Relaxed structures: Pnnm RuSb2(010) on P63/mmc MoTe2(0001)

4 cells of RuSb2(010) on 7 of MoTe2(0001), with [001] along [1-100]; the film is strained by +4.1% and −4.1% in the plane and −0.5% along its normal. The learned potential PET-MAD placed the film on the substrate, for up to three pairs of terminations. DFT then relaxed up to 6 Å on each side of the interface, with the rest of the substrate held and the rest of the film rigid, and the same atoms of each slab alone.

The interface (28 Mo, 28 Ru, 56 Sb and 56 Te atoms), relaxed in r2SCAN+rVV10:
168
Lattice="0 6.1415 0 -12.4104 -3.0708 0 0 0 64" pbc="T T F"
Te -10.642 -2.047 7.154
Te -8.87 1.024 7.154
Te -5.324 1.024 7.154
Te -1.778 1.024 7.154
Te -7.097 4.094 7.154
Te -3.551 4.094 7.154
Te -0.005 4.094 7.154
Mo -8.872 -1.023 8.944
Mo -5.326 -1.023 8.944
Mo -10.644 2.048 8.944
Mo -7.099 2.048 8.944
Mo -3.553 2.048 8.944
Mo -0.007 2.048 8.944
Mo -1.78 5.119 8.944
Te -10.643 -2.047 10.737
Te -8.87 1.023 10.737
Te -5.325 1.024 10.737
Te -1.779 1.024 10.737
Te -7.098 4.094 10.737
Te -3.552 4.094 10.737
Te -0.006 4.094 10.737
Te -8.865 -1.024 14.215
Te -5.319 -1.024 14.215
Te -10.637 2.047 14.215
Te -7.092 2.047 14.215
Te -3.546 2.047 14.215
Te 0 2.047 14.215
Te -1.773 5.118 14.215
Mo -10.637 -2.047 16.011
Mo -8.865 1.024 16.011
Mo -5.319 1.024 16.011
Mo -1.773 1.024 16.011
Mo -7.092 4.094 16.011
Mo -3.546 4.094 16.011
Mo 0 4.094 16.011
Te -8.865 -1.024 17.806
Te -5.319 -1.024 17.806
Te -10.637 2.047 17.806
Te -7.092 2.047 17.806
Te -3.546 2.047 17.806
Te 0 2.047 17.806
Te -1.773 5.118 17.806
Te -10.637 -2.047 21.335
Te -8.865 1.024 21.335
Te -5.319 1.024 21.335
Te -1.773 1.024 21.335
Te -7.092 4.094 21.335
Te -3.546 4.094 21.335
Te 0 4.094 21.335
Mo -8.865 -1.024 23.13
Mo -5.319 -1.024 23.13
Mo -10.637 2.047 23.13
Mo -7.092 2.047 23.13
Mo -3.546 2.047 23.13
Mo 0 2.047 23.13
Mo -1.773 5.118 23.13
Te -10.637 -2.047 24.926
Te -8.865 1.024 24.926
Te -5.319 1.024 24.926
Te -1.773 1.024 24.926
Te -7.092 4.094 24.926
Te -3.546 4.094 24.926
Te 0 4.094 24.926
Te -8.866 -1.033 28.379
Te -5.315 -1.029 28.412
Te -10.633 2.043 28.387
Te -7.099 2.045 28.407
Te -3.547 2.04 28.377
Te -0.003 2.042 28.418
Te -1.78 5.111 28.387
Mo -10.61 -2.064 30.191
Mo -8.881 0.987 30.184
Mo -5.302 1.04 30.189
Mo -1.81 1.003 30.188
Mo -7.114 4.106 30.195
Mo -3.529 4.056 30.189
Mo 0 4.125 30.187
Te -5.305 -1.026 31.941
Te -7.109 2.037 31.948
Te -0.007 2.042 31.912
Te -8.869 -1.033 32.031
Te -10.627 2.037 31.989
Te -3.547 2.034 32.03
Te -1.782 5.105 31.995
Sb -12.271 -2.592 34.98
Sb -12.261 0.485 35.004
Sb -6.064 0.508 34.991
Sb -6.059 3.53 34.988
Ru -7.884 -1.058 36.056
Ru -7.921 2.019 36.109
Ru -1.695 2.013 36.084
Ru -1.697 5.086 36.081
Sb -9.929 0.467 36.843
Sb -3.73 0.478 36.836
Sb -3.727 3.544 36.839
Sb -9.938 3.558 36.835
Sb -6.805 -1.064 38.334
Sb -0.602 2.007 38.349
Sb -0.603 5.077 38.347
Sb -6.81 2.007 38.361
Ru -11.055 -2.598 39.251
Ru -11.052 0.471 39.255
Ru -4.848 0.471 39.252
Ru -4.848 3.544 39.253
Sb -9.09 -1.066 40.193
Sb -9.09 2.004 40.193
Sb -2.885 2.004 40.193
Sb -2.885 5.075 40.193
Sb -12.194 -2.595 41.651
Sb -12.194 0.475 41.651
Sb -5.989 0.475 41.651
Sb -5.989 3.546 41.651
Ru -7.96 -1.06 42.585
Ru -7.96 2.01 42.585
Ru -1.755 2.01 42.585
Ru -1.755 5.081 42.585
Sb -9.931 0.48 43.523
Sb -3.725 0.48 43.523
Sb -9.931 3.551 43.523
Sb -3.725 3.551 43.523
Sb -6.829 -1.053 44.98
Sb -6.829 2.018 44.98
Sb -0.624 2.018 44.98
Sb -0.624 5.089 44.98
Ru -11.062 -2.596 45.915
Ru -11.062 0.475 45.915
Ru -4.857 0.475 45.915
Ru -4.857 3.546 45.915
Sb -9.09 -1.066 46.853
Sb -9.09 2.004 46.853
Sb -2.885 2.004 46.853
Sb -2.885 5.075 46.853
Sb -12.194 -2.595 48.311
Sb -12.194 0.475 48.311
Sb -5.989 0.475 48.311
Sb -5.989 3.546 48.311
Ru -7.96 -1.06 49.245
Ru -7.96 2.01 49.245
Ru -1.755 2.01 49.245
Ru -1.755 5.081 49.245
Sb -9.931 0.48 50.183
Sb -3.725 0.48 50.183
Sb -9.931 3.551 50.183
Sb -3.725 3.551 50.183
Sb -6.829 -1.053 51.64
Sb -6.829 2.018 51.64
Sb -0.624 2.018 51.64
Sb -0.624 5.089 51.64
Ru -11.074 -2.591 52.574
Ru -11.074 0.48 52.574
Ru -4.869 0.48 52.574
Ru -4.869 3.551 52.574
Sb -9.105 -1.051 53.463
Sb -9.105 2.02 53.463
Sb -2.9 2.019 53.463
Sb -2.9 5.09 53.463
Sb -12.211 -2.591 55.013
Sb -12.211 0.479 55.013
Sb -6.006 0.479 55.013
Sb -6.006 3.55 55.013
Ru -8.055 -1.056 55.76
Ru -8.055 2.015 55.76
Ru -1.849 2.015 55.76
Ru -1.849 5.086 55.76
Sb -9.891 0.478 56.885
Sb -3.686 0.478 56.885
Sb -9.891 3.548 56.885
Sb -3.686 3.548 56.885

The strained slab of Pnnm RuSb2(010) alone (28 Ru and 56 Sb atoms), relaxed in r2SCAN+rVV10:
84
Lattice="0 6.1415 0 -12.4104 -3.0708 0 0 0 35.84" pbc="T T F"
Sb -12.292 -2.617 6.944
Sb -12.292 0.454 6.943
Sb -6.088 0.454 6.937
Sb -6.087 3.525 6.951
Ru -7.919 -1.081 8.095
Ru -7.919 1.986 8.095
Ru -1.713 1.987 8.094
Ru -1.713 5.058 8.094
Sb -9.977 0.451 8.824
Sb -3.771 0.451 8.823
Sb -9.975 3.522 8.823
Sb -3.769 3.522 8.825
Sb -6.827 -1.084 10.348
Sb -6.827 1.986 10.348
Sb -0.622 1.987 10.348
Sb -0.622 5.058 10.348
Ru -11.077 -2.619 11.258
Ru -11.078 0.451 11.258
Ru -4.872 0.451 11.258
Ru -4.872 3.522 11.258
Sb -9.116 -1.086 12.195
Sb -9.116 1.985 12.195
Sb -2.911 1.985 12.195
Sb -2.911 5.055 12.195
Sb -12.22 -2.615 13.653
Sb -12.22 0.455 13.653
Sb -6.015 0.455 13.653
Sb -6.015 3.526 13.653
Ru -7.987 -1.08 14.587
Ru -7.987 1.991 14.587
Ru -1.781 1.991 14.587
Ru -1.781 5.061 14.587
Sb -9.957 0.46 15.525
Sb -3.752 0.46 15.525
Sb -9.957 3.531 15.525
Sb -3.752 3.531 15.525
Sb -6.855 -1.073 16.982
Sb -6.855 1.998 16.982
Sb -0.65 1.998 16.982
Sb -0.65 5.069 16.982
Ru -11.088 -2.615 17.917
Ru -11.088 0.455 17.917
Ru -4.883 0.455 17.917
Ru -4.883 3.526 17.917
Sb -9.116 -1.086 18.855
Sb -9.116 1.985 18.855
Sb -2.911 1.985 18.855
Sb -2.911 5.055 18.855
Sb -12.22 -2.615 20.313
Sb -12.22 0.455 20.313
Sb -6.015 0.455 20.313
Sb -6.015 3.526 20.313
Ru -7.987 -1.08 21.247
Ru -7.987 1.991 21.247
Ru -1.781 1.991 21.247
Ru -1.781 5.061 21.247
Sb -9.957 0.46 22.185
Sb -3.752 0.46 22.185
Sb -9.957 3.531 22.185
Sb -3.752 3.531 22.185
Sb -6.855 -1.073 23.642
Sb -6.855 1.998 23.642
Sb -0.65 1.998 23.642
Sb -0.65 5.069 23.642
Ru -11.1 -2.611 24.576
Ru -11.1 0.46 24.576
Ru -4.895 0.46 24.576
Ru -4.895 3.531 24.576
Sb -9.131 -1.071 25.465
Sb -9.131 2 25.465
Sb -2.926 2 25.465
Sb -2.926 5.071 25.465
Sb -12.238 -2.611 27.015
Sb -12.238 0.46 27.015
Sb -6.032 0.46 27.015
Sb -6.032 3.53 27.015
Ru -8.081 -1.075 27.762
Ru -8.081 1.996 27.762
Ru -1.876 1.996 27.762
Ru -1.876 5.066 27.762
Sb -9.917 0.458 28.887
Sb -3.712 0.458 28.887
Sb -9.917 3.529 28.887
Sb -3.712 3.529 28.887
